Relaxed surfaces of In7IrGa8Al16O48 (P1)

Miller indices refer to the conventional cell with roughly a = 8.9 Å, b = 10.0 Å, c = 11.2 Å, alpha = 89.7°, beta = 68.0°, gamma = 89.2°. A slab's termination, or an adsorbate's site, needn't be the most stable one. Unless it was free, the lattice is the bulk crystal's, which may come from another functional.

A (101) slab (32 Al, 16 Ga, 14 In, 2 Ir and 96 O atoms), relaxed in r2SCAN with the first 76 atoms held:
160
Lattice="9.9771 0 0 -0.0524 11.448 0 0 0 29.3551" pbc="T T F"
Al 9.898 3.768 11.534
Al 9.838 9.521 11.52
O 1.653 9.822 11.499
O 3.485 0.868 11.586
O 1.697 4.082 11.555
O 3.463 6.593 11.581
O 4.941 3.824 11.686
O 4.938 9.557 11.717
O 6.594 1.249 11.809
O 9.354 7.856 11.814
O 9.311 2.157 11.898
O 8.807 5.111 11.887
O 6.603 6.98 11.905
O 8.706 10.843 11.857
Ga 2.13 5.601 12.506
Ga 2.082 11.323 12.482
In 3.039 8.475 12.638
In 3.064 2.751 12.664
Ga 6.198 2.808 12.69
Ga 6.168 8.541 12.756
In 5.178 5.65 13.041
In 5.125 11.381 13.039
O 1.513 1.366 13.322
O 1.514 7.102 13.337
O 6.852 4.29 13.504
O 9.885 9.53 13.515
O 9.953 3.792 13.612
O 6.81 10.02 13.599
O 4.852 2.01 13.703
O 3.242 4.641 13.686
O 4.804 7.73 13.726
O 3.164 10.335 13.669
Al 8.512 10.629 13.743
Al 9.874 2.021 13.762
Al 8.547 4.884 13.754
Al 9.893 7.78 13.76
O 8.483 0.93 14.085
O 8.553 6.65 14.101
O 4.787 0.017 15.254
O 4.876 5.731 15.276
Al 4.837 1.781 15.576
O 8.534 4.636 15.62
Al 3.482 4.66 15.595
Al 4.821 7.495 15.598
Al 3.364 10.341 15.578
O 0.156 2.016 15.658
O 3.451 2.895 15.744
O 0.163 7.861 15.681
O 8.605 10.401 15.658
O 6.528 2.376 15.808
O 6.525 8.076 15.832
O 3.423 8.584 15.767
O 1.871 5.326 16.031
O 1.702 10.89 15.997
In 8.194 1.028 16.307
In 8.2 6.713 16.301
Ga 7.177 3.854 16.623
Ga 7.172 9.589 16.564
In 0.346 3.909 16.661
Ga 1.24 0.999 16.824
Ir 0.172 9.614 16.759
Ga 1.24 6.837 16.857
O 4.601 1.56 17.442
O 6.711 11.125 17.423
O 4.012 4.525 17.517
O 6.77 5.418 17.478
O 4.547 7.278 17.466
O 3.922 10.277 17.498
O 8.423 2.833 17.639
O 8.494 8.61 17.583
O 9.858 5.815 17.726
O 9.898 0.002 17.758
O 1.701 2.537 17.761
Al 3.48 2.869 17.795
O 1.625 8.387 17.804
Al 3.428 8.62 17.794
O 4.293 3.965 7.007
O 4.461 9.674 7.01
O 3.602 1.058 7.323
O 3.59 6.831 7.267
O 8.394 8.527 7.406
O 8.523 2.799 7.538
Al 4.708 5.548 7.5
O 9.799 5.7 7.534
O 6.432 6.066 7.532
Al 4.72 11.272 7.54
O 9.866 0.104 7.586
O 6.484 0.354 7.577
Al 3.288 2.72 7.608
Al 3.382 8.498 7.604
O 1.557 3.113 7.804
O 1.685 9.022 7.792
In 8.068 10.444 8.248
Ga 7.119 1.896 8.32
In 8.05 4.749 8.3
Ga 7.072 7.615 8.312
In 0.127 7.628 8.375
Ir 0.017 1.89 8.62
Ga 1.013 4.718 8.553
Ga 1.011 10.544 8.614
O 6.503 3.387 9.23
O 4.469 5.378 9.337
O 6.522 9.129 9.256
O 3.762 2.595 9.428
O 1.642 6.262 9.414
O 3.799 8.301 9.433
O 4.408 11.088 9.365
O 1.599 0.628 9.526
O 8.322 0.944 9.495
O 8.165 6.611 9.526
O 9.737 9.513 9.64
O 9.783 3.741 9.671
Al 3.324 0.926 9.783
Al 3.328 6.633 9.778
Al 4.937 3.794 9.909
Al 4.952 9.522 9.934
Al 8.257 0.944 11.272
Al 8.236 6.647 11.286
Al 5.123 0.01 18.031
Al 5.119 5.742 18.056
Al 8.407 2.848 19.42
Al 8.402 8.617 19.393
Al 0.017 5.757 19.54
Al 0.021 11.446 19.541
O 3.571 2.882 19.666
O 3.54 8.612 19.668
O 5.181 0.045 19.787
O 5.151 5.764 19.811
O 1.752 0.351 19.912
O 9.55 4.086 19.894
O 1.716 6.1 19.856
O 8.943 1.281 20.001
O 8.874 7.038 19.974
O 6.792 8.982 19.984
O 9.48 9.838 20
O 6.825 3.254 20.053
Ga 2.313 7.622 20.74
Ga 2.363 1.888 20.751
In 3.255 4.757 20.944
Ga 6.26 4.756 21.002
In 5.279 7.646 21.032
In 3.231 10.474 20.962
Ga 6.246 10.481 20.958
In 5.319 1.919 21.052
O 1.68 3.401 21.56
O 1.645 9.127 21.579
Al 9.958 3.909 21.725
O 6.924 0.568 21.758
O 3.573 0.956 21.798
Al 8.631 1.099 21.842
O 6.886 6.302 21.773
O 3.522 6.684 21.783
Al 8.587 6.84 21.815
Al 9.92 9.643 21.807
O 4.952 3.834 21.9
O 4.951 9.558 21.881
O 9.745 5.586 22.024
O 9.71 11.304 22.181
O 8.882 2.725 22.309
O 8.864 8.426 22.365
